Relaxed surfaces of HfO2 (P21/c)

Miller indices refer to the conventional cell with roughly a = 5.1 Å, b = 5.2 Å, c = 5.3 Å, beta = 99.3°. A slab's termination, or an adsorbate's site, needn't be the most stable one. Unless it was free, the lattice is the bulk crystal's, which may come from another functional.

A (11-1) slab with H2O added as an adsorbate (H2Hf12O25), relaxed in r2SCAN with the first 12 atoms held:
39
Lattice="6.7299 0 0 3.2244 6.5272 0 0 0 23.774" pbc="T T F"
O 5.023 5.768 6.243
O 4.774 0.083 6.697
O 3.293 3.418 6.797
O 6.924 1.226 7.22
Hf 3.28 5.649 7.152
O 6.32 3.608 7.347
Hf 4.932 2.023 7.406
Hf 1.509 2.734 7.691
Hf 6.385 5.663 7.661
O 2.969 1.289 8.192
O 8.393 4.708 8.397
O 4.482 5.5 8.731
O 5.154 1.807 9.379
O 1.232 2.476 9.749
O 6.642 5.897 9.968
Hf 3.211 1.533 10.288
O 3.38 3.562 10.535
Hf 8.17 4.547 10.51
Hf 4.702 5.135 10.759
O 9.506 6.083 10.76
Hf 6.461 1.58 10.991
O 6.219 3.753 11.328
O 1.69 0.663 11.523
O 4.54 1.266 11.853
O 8.346 4.273 12.554
O 4.5 4.978 12.91
O 6.679 1.849 13.085
Hf 6.463 4.01 13.584
Hf 1.409 0.435 13.679
Hf 4.704 1.103 13.831
O 2.783 1.984 13.778
O 6.533 6.054 14.027
Hf 2.886 4.034 14.065
O 9.477 6.192 14.445
O 4.88 3.043 14.589
O 7.868 3.743 15.045
H 1.17 2.341 15.58
O 1.228 1.311 15.738
H 7.151 1.025 16.178

A (11-1) slab with H2O added as an adsorbate (H2Hf12O25), relaxed in r2SCAN with the first 12 atoms held:
39
Lattice="6.7299 0 0 3.2244 6.5272 0 0 0 23.774" pbc="T T F"
O 5.023 5.768 6.243
O 4.774 0.083 6.697
O 3.293 3.418 6.797
O 6.924 1.226 7.22
Hf 3.28 5.649 7.152
O 6.32 3.608 7.347
Hf 4.932 2.023 7.406
Hf 1.509 2.734 7.691
Hf 6.385 5.663 7.661
O 2.969 1.289 8.192
O 8.393 4.708 8.397
O 4.482 5.5 8.731
O 5.167 1.772 9.384
O 1.221 2.462 9.748
O 6.646 5.885 9.991
Hf 3.207 1.531 10.283
O 3.399 3.566 10.438
Hf 8.189 4.523 10.519
Hf 4.715 5.11 10.749
O 9.489 6.078 10.799
Hf 6.427 1.572 11.021
O 6.27 3.724 11.357
O 1.678 0.688 11.514
O 4.49 1.398 11.895
O 8.46 4.131 12.557
O 4.467 4.948 12.802
O 6.639 1.7 13.219
Hf 1.487 0.358 13.614
Hf 6.579 4.01 13.588
O 6.611 6.052 13.747
Hf 4.617 1.233 13.934
O 2.719 1.937 14.123
Hf 2.992 4.055 14.15
O 4.904 3.144 14.561
O 3.494 5.941 14.9
O 7.912 4.076 15.048
H 9.124 6.498 15.76
O 4.928 0.28 15.897
H 7.711 5.932 15.886

A (11-1) slab with H2O added as an adsorbate (H2Hf12O25), relaxed in r2SCAN with the first 12 atoms held:
39
Lattice="6.7299 0 0 3.2244 6.5272 0 0 0 23.774" pbc="T T F"
O 5.023 5.768 6.243
O 4.774 0.083 6.697
O 3.293 3.418 6.797
O 6.924 1.226 7.22
Hf 3.28 5.649 7.152
O 6.32 3.608 7.347
Hf 4.932 2.023 7.406
Hf 1.509 2.734 7.691
Hf 6.385 5.663 7.661
O 2.969 1.289 8.192
O 8.393 4.708 8.397
O 4.482 5.5 8.731
O 5.162 1.806 9.38
O 7.949 2.488 9.747
O 6.648 5.89 9.965
Hf 3.211 1.544 10.294
O 3.382 3.571 10.545
Hf 8.164 4.539 10.516
Hf 4.701 5.167 10.739
O 9.495 6.071 10.758
Hf 6.476 1.556 10.998
O 6.192 3.756 11.341
O 1.692 0.666 11.487
O 4.546 1.259 11.849
O 8.328 4.238 12.559
O 4.485 4.984 12.915
O 6.679 1.843 13.099
Hf 6.39 4.029 13.503
Hf 1.395 0.458 13.81
Hf 4.701 1.088 13.82
O 2.777 1.995 13.768
Hf 2.927 4.035 14.02
O 6.549 6.033 13.982
O 9.406 6.14 14.397
O 4.879 3.063 14.562
O 7.842 3.75 15.094
H 7.821 2.85 15.505
O 1.31 1.077 15.742
H 0.637 0.667 16.292

A (11-1) slab with NH3 added as an adsorbate (H3Hf12NO24), relaxed in r2SCAN with the first 12 atoms held:
40
Lattice="6.7299 0 0 3.2244 6.5272 0 0 0 23.774" pbc="T T F"
O 5.023 5.768 6.243
O 4.774 0.083 6.697
O 3.293 3.418 6.797
O 6.924 1.226 7.22
Hf 3.28 5.649 7.152
O 6.32 3.608 7.347
Hf 4.932 2.023 7.406
Hf 1.509 2.734 7.691
Hf 6.385 5.663 7.661
O 2.969 1.289 8.192
O 8.393 4.708 8.397
O 4.482 5.5 8.731
O 5.148 1.8 9.376
O 1.239 2.461 9.751
O 6.652 5.905 9.972
Hf 3.215 1.529 10.275
O 3.384 3.565 10.495
Hf 8.181 4.544 10.537
Hf 4.705 5.111 10.757
O 9.502 6.094 10.787
Hf 6.45 1.594 10.975
O 6.232 3.755 11.289
O 1.705 0.654 11.516
O 4.51 1.327 11.88
O 8.395 4.229 12.574
O 4.483 4.944 12.91
O 6.711 1.852 13.038
Hf 1.418 0.41 13.564
Hf 6.513 4.001 13.585
Hf 4.744 1.094 13.847
O 6.546 6.058 13.955
O 2.728 1.916 14.07
Hf 2.899 3.988 14.209
O 9.585 6.315 14.502
O 4.92 2.994 14.556
O 7.813 3.868 15.05
N 3.392 4.342 16.5
H 3.127 5.306 16.665
H 4.349 4.187 16.795
H 2.768 3.754 17.038

A (11-1) slab with NH3 added as an adsorbate (H3Hf12NO24), relaxed in r2SCAN with the first 12 atoms held:
40
Lattice="6.7299 0 0 3.2244 6.5272 0 0 0 23.774" pbc="T T F"
O 5.023 5.768 6.243
O 4.774 0.083 6.697
O 3.293 3.418 6.797
O 6.924 1.226 7.22
Hf 3.28 5.649 7.152
O 6.32 3.608 7.347
Hf 4.932 2.023 7.406
Hf 1.509 2.734 7.691
Hf 6.385 5.663 7.661
O 2.969 1.289 8.192
O 8.393 4.708 8.397
O 4.482 5.5 8.731
O 5.167 1.77 9.382
O 1.223 2.461 9.758
O 6.646 5.886 9.984
Hf 3.236 1.531 10.316
O 3.406 3.573 10.437
Hf 8.186 4.507 10.504
Hf 4.704 5.126 10.72
O 9.495 6.058 10.816
Hf 6.384 1.558 11.04
O 6.25 3.742 11.321
O 1.676 0.675 11.533
O 4.505 1.394 11.912
O 8.438 4.039 12.547
O 4.52 4.906 12.816
O 6.683 1.814 13.192
Hf 6.442 3.989 13.459
Hf 1.494 0.412 13.572
O 6.602 6.008 13.741
Hf 3.01 4.019 14.056
Hf 4.768 1.068 14.181
O 2.736 1.902 14.201
O 3.04 6.099 14.502
O 4.898 3.155 14.554
O 7.879 4.038 15.119
H 7.722 4.858 15.627
N 4.619 0.575 16.191
H 5.426 0.299 16.734
H 3.914 0.935 16.822

A (11-1) slab with NH3 added as an adsorbate (H3Hf12NO24), relaxed in r2SCAN with the first 12 atoms held:
40
Lattice="6.7299 0 0 3.2244 6.5272 0 0 0 23.774" pbc="T T F"
O 5.023 5.768 6.243
O 4.774 0.083 6.697
O 3.293 3.418 6.797
O 6.924 1.226 7.22
Hf 3.28 5.649 7.152
O 6.32 3.608 7.347
Hf 4.932 2.023 7.406
Hf 1.509 2.734 7.691
Hf 6.385 5.663 7.661
O 2.969 1.289 8.192
O 8.393 4.708 8.397
O 4.482 5.5 8.731
O 5.161 1.778 9.382
O 1.226 2.457 9.75
O 6.654 5.903 9.982
Hf 3.223 1.542 10.293
O 3.402 3.577 10.435
Hf 8.177 4.529 10.514
Hf 4.716 5.112 10.739
O 9.49 6.072 10.827
Hf 6.422 1.581 11.006
O 6.249 3.747 11.307
O 1.69 0.677 11.514
O 4.5 1.38 11.913
O 8.437 4.073 12.529
O 4.504 4.917 12.853
O 6.693 1.825 13.122
Hf 1.463 0.39 13.55
Hf 6.514 3.991 13.57
O 6.599 6.04 13.772
Hf 4.759 1.109 13.968
Hf 2.914 4.005 14.099
O 2.741 1.886 14.157
O 9.709 6.191 14.499
O 4.91 3.086 14.599
O 7.88 4.001 15.043
H 7.698 5.895 16.066
N 4.476 0.385 16.194
H 3.614 0.671 16.644
H 5.249 0.619 16.805

A (11-1) slab with NH3 added as an adsorbate (H3Hf12NO24), relaxed in r2SCAN with the first 12 atoms held:
40
Lattice="6.7299 0 0 3.2244 6.5272 0 0 0 23.774" pbc="T T F"
O 5.023 5.768 6.243
O 4.774 0.083 6.697
O 3.293 3.418 6.797
O 6.924 1.226 7.22
Hf 3.28 5.649 7.152
O 6.32 3.608 7.347
Hf 4.932 2.023 7.406
Hf 1.509 2.734 7.691
Hf 6.385 5.663 7.661
O 2.969 1.289 8.192
O 8.393 4.708 8.397
O 4.482 5.5 8.731
O 5.157 1.81 9.38
O 1.229 2.476 9.747
O 6.647 5.904 9.969
Hf 3.211 1.546 10.287
O 3.381 3.573 10.537
Hf 8.162 4.55 10.515
Hf 4.708 5.143 10.753
O 9.502 6.083 10.767
Hf 6.466 1.582 10.994
O 6.212 3.753 11.321
O 1.697 0.672 11.52
O 4.54 1.278 11.85
O 8.336 4.273 12.551
O 4.504 4.985 12.917
O 6.687 1.86 13.099
Hf 6.466 4.025 13.61
Hf 1.401 0.425 13.69
Hf 4.709 1.12 13.818
O 2.775 1.986 13.797
Hf 2.865 4.035 14.061
O 6.536 6.074 14.056
O 9.472 6.211 14.426
O 4.887 3.048 14.615
O 7.869 3.807 15.046
H 1.167 2.126 15.834
N 1.334 1.107 15.935
H 0.578 0.691 16.465
H 2.195 0.993 16.456
